Relaxed structures: SrZrO3/SrZr0.75Sn0.25O3 on KTaO3(001)

Each layer is strained to the substrate's lattice, and an alloy is one ordered cell. In a superlattice, the layers' middles were held while the interfaces relaxed.

Bulk SrZr0.75Sn0.25O3, strained in its (001) plane, started from a⁻a⁻c⁺ tilts (SrZr0.75Sn0.25O3), relaxed in r2SCAN:
{"group": "P-1", "cell": {"a": 5.643, "b": 5.643, "c": 8.354, "alpha": 90.0, "beta": 90.07, "gamma": 90.0}, "sites": [["O", "2i", 0.0133, 0.0575, 0.7496], ["O", "2i", 0.1944, 0.6944, 0.9703], ["O", "2i", 0.2087, 0.7044, 0.5304], ["O", "2i", 0.2951, 0.2089, 0.4686], ["O", "2i", 0.3056, 0.1944, 0.0299], ["O", "2i", 0.4876, 0.5576, 0.2514], ["Sn", "1h", 0.5, 0.5, 0.5], ["Sr", "2i", 0.027, 0.4972, 0.2523], ["Sr", "2i", 0.4741, 0.9964, 0.7481], ["Zr", "1a", 0, 0, 0], ["Zr", "1b", 0, 0, 0.5], ["Zr", "1e", 0.5, 0.5, 0]]}

A superlattice of the two layers (72 O, 3 Sn, 24 Sr and 21 Zr atoms), relaxed in r2SCAN:
120
Lattice="5.643 0 0 0 5.643 0 0.0317 -0.0984 50.6019" pbc="T T T"
O 3.87 1.043 0.015
Zr 2.825 2.821 0.005
O 4.601 3.868 0.092
Sr 2.806 0.012 2.11
O 0.101 0.066 2.098
O 2.738 2.747 2.117
Sr 0.021 2.801 2.118
O 3.917 4.523 4.093
O 4.541 1.725 4.187
Sn 2.829 2.812 4.203
O 1.117 3.898 4.214
Zr 0.007 5.632 4.199
O 1.74 1.103 4.308
Sr 5.635 2.823 6.281
O 2.924 2.883 6.29
O 5.56 5.548 6.298
Sr 2.85 5.612 6.292
O 1.059 1.755 8.294
O 3.877 1.025 8.41
Zr 2.833 2.802 8.402
O 1.789 4.579 8.393
Zr 0.012 5.623 8.402
O 4.607 3.848 8.509
Sr 2.816 -0.007 10.511
O 0.109 0.058 10.504
O 2.743 2.717 10.514
Sr 0.031 2.779 10.522
O 3.929 4.5 12.49
O 4.55 1.705 12.593
Sn 2.839 2.792 12.603
O 1.128 3.879 12.613
Zr 0.017 5.613 12.603
O 1.749 1.083 12.715
Sr 5.647 2.805 14.683
O 2.935 2.867 14.692
O 5.569 5.526 14.701
Sr 2.862 5.59 14.694
O 1.07 1.735 16.7
O 3.888 1.006 16.816
Zr 2.844 2.783 16.805
O 1.801 4.561 16.795
Zr 0.022 5.603 16.806
O 4.619 3.828 16.91
O 0.115 0.03 18.91
Sr 2.827 -0.027 18.917
O 2.753 2.707 18.918
Sr 0.042 2.761 18.927
O 3.935 4.483 20.908
O 4.56 1.688 20.992
Sn 2.847 2.772 21.007
O 1.135 3.859 21.028
Zr 0.026 5.595 21.011
O 1.76 1.062 21.111
O 2.936 2.829 23.096
Sr 5.656 2.781 23.094
O 5.576 5.529 23.114
Sr 2.87 5.576 23.102
O 1.075 1.718 25.13
O 3.895 0.989 25.242
Zr 2.851 2.765 25.209
O 1.807 4.544 25.193
Zr 0.029 5.584 25.222
O 4.627 3.808 25.302
Sr 2.836 -0.052 27.329
O 0.113 -0.021 27.335
O 2.761 2.723 27.326
Sr 0.054 2.751 27.333
O 4.632 1.715 29.411
Zr 2.854 2.755 29.446
O 3.901 4.531 29.378
Zr 0.033 5.581 29.449
O 1.81 0.979 29.516
O 1.079 3.804 29.485
O 2.933 2.767 31.563
Sr 5.66 2.758 31.563
Sr 2.877 5.57 31.564
O 5.587 5.563 31.564
O 1.076 1.705 33.629
O 1.808 4.527 33.629
O 3.898 0.973 33.732
Zr 2.853 2.75 33.681
O 4.63 3.795 33.732
Zr 0.032 5.572 33.681
Sr 0.051 2.747 35.796
O 2.77 2.747 35.796
O 0.115 5.568 35.796
Sr 2.834 5.568 35.796
O 4.63 1.699 37.859
Zr 2.853 2.743 37.911
O 3.898 4.52 37.859
Zr 0.032 5.565 37.911
O 1.808 0.967 37.963
O 1.076 3.788 37.963
O 2.936 2.74 40.026
Sr 5.655 2.74 40.026
Sr 2.873 5.562 40.026
O 5.592 5.562 40.026
O 1.075 1.694 42.081
Zr 2.852 2.735 42.142
O 1.807 4.512 42.096
Zr 0.031 5.56 42.141
O 3.896 0.959 42.185
O 4.628 3.784 42.202
O 0.122 -0.061 44.256
Sr 2.829 -0.08 44.255
Sr 0.046 2.726 44.258
O 2.771 2.706 44.258
O 4.628 1.683 46.341
O 3.897 4.508 46.292
Zr 2.853 2.732 46.374
O 1.076 3.773 46.4
Zr 0.031 5.55 46.37
O 1.805 0.958 46.452
Sr 5.653 2.738 48.483
O 2.948 2.778 48.491
Sr 2.872 5.538 48.49
O 5.591 5.495 48.483
O 1.082 1.678 50.505
Zr 0.036 -0.098 50.594
O 1.813 4.499 50.581
